Relaxed surfaces of SiAsMn2Co4 (P21/m)

Miller indices refer to the conventional cell with roughly a = 5.5 Å, b = 7.2 Å, c = 5.0 Å, beta = 90.3°. A slab's termination, or an adsorbate's site, needn't be the most stable one. Unless it was free, the lattice is the bulk crystal's, which may come from another functional.

A (110) slab (6 As, 24 Co, 12 Mn and 6 Si atoms, net moment 74.4 μB), relaxed in r2SCAN:
48
Lattice="4.9835 0 0 -0.0294 8.9671 0 0 0 26.1662" pbc="T T F"
As 0.341 8.927 6.797
Co 1.614 7.126 7.402
Co 0.706 2.148 7.593
Mn 3.008 0.369 7.659
Mn 0.358 4.768 7.695
Si 2.883 5.29 7.734
Co 3.162 3.099 7.836
Co 4.146 7.169 8.077
Co 0.704 8.93 9.215
Si 2.068 1.808 9.367
Mn 4.484 2.191 9.693
Co 1.688 4.032 9.666
Mn 2.107 6.699 9.772
Co 4.018 4.869 9.873
Co 3.317 0.038 10.241
As 4.668 7.039 10.26
Co 1.611 1.657 11.545
As 0.254 3.613 11.508
Co 0.833 5.788 11.865
Mn 2.839 3.924 11.991
Co 3.261 6.659 12.142
Mn 0.322 8.5 12.104
Co 4.091 1.747 12.44
Si 2.725 8.81 12.415
Co 0.804 3.509 13.726
Si 2.14 5.412 13.751
Co 1.605 7.563 14.024
Mn 4.544 5.722 14.062
Mn 2.056 1.331 14.176
Co 4.033 8.435 14.301
Co 3.284 3.598 14.621
As 4.641 1.642 14.658
Co 1.578 5.218 15.925
As 0.198 7.183 15.906
Co 0.877 0.386 16.294
Mn 2.759 7.524 16.394
Co 3.207 1.223 16.5
Mn 0.411 3.064 16.473
Si 2.827 3.447 16.799
Co 4.162 5.292 16.951
Co 0.72 7.053 18.089
Co 1.733 2.156 18.33
Si 1.983 8.932 18.433
Mn 4.538 0.487 18.471
Mn 1.887 4.886 18.507
Co 4.189 3.107 18.573
Co 3.252 7.096 18.764
As 4.525 5.295 19.369

A (100) slab (8 As, 32 Co, 16 Mn and 8 Si atoms, net moment 102.8 μB), relaxed in r2SCAN:
64
Lattice="6.966 0 0 0 9.967 0 0 0 25.6568" pbc="T T F"
As 1.742 0.541 7.436
As 1.742 5.426 7.408
Mn 1.742 7.985 7.444
Mn 5.225 6.199 7.469
Co 3.653 4.292 8.39
Co 6.796 4.292 8.39
Co 3.745 9.337 8.393
Co 6.704 9.337 8.393
Co 0.288 1.652 9.044
Co 3.195 1.652 9.044
Co 0.249 6.708 8.986
Co 3.234 6.708 8.986
Si 5.225 2.781 9.077
Si 5.225 7.88 9.302
Mn 5.225 0.564 10.015
Mn 1.742 4.687 10.024
Mn 5.225 5.517 10.026
Mn 1.742 9.663 9.98
Si 1.742 2.285 10.573
Si 1.742 7.265 10.565
Co 3.804 3.303 10.911
Co 6.645 3.303 10.911
Co 3.754 8.312 11.004
Co 6.695 8.312 11.004
Co 0.266 0.908 11.749
Co 3.217 0.908 11.749
Co 0.263 5.857 11.721
Co 3.22 5.857 11.721
As 5.225 4.623 12.248
As 5.225 9.647 12.249
Mn 5.225 2.094 12.779
Mn 5.225 7.056 12.787
Mn 1.742 2.999 12.87
Mn 1.742 7.961 12.877
As 1.742 0.408 13.408
As 1.742 5.432 13.409
Co 3.746 4.198 13.936
Co 6.703 4.198 13.936
Co 3.749 9.147 13.908
Co 6.7 9.147 13.908
Co 0.271 1.743 14.653
Co 3.212 1.743 14.653
Co 0.321 6.752 14.746
Co 3.162 6.752 14.746
Si 5.225 2.79 15.092
Si 5.225 7.77 15.084
Mn 1.742 4.538 15.631
Mn 5.225 5.368 15.633
Mn 1.742 9.491 15.642
Mn 5.225 0.393 15.677
Si 1.742 2.176 16.355
Si 1.742 7.274 16.58
Co 3.771 8.403 16.613
Co 6.678 8.403 16.613
Co 3.732 3.347 16.67
Co 6.717 3.347 16.67
Co 0.262 0.719 17.264
Co 3.221 0.719 17.264
Co 0.17 5.763 17.266
Co 3.313 5.763 17.266
Mn 5.225 2.07 18.213
Mn 1.742 3.857 18.187
As 5.225 4.629 18.249
As 5.225 9.514 18.221
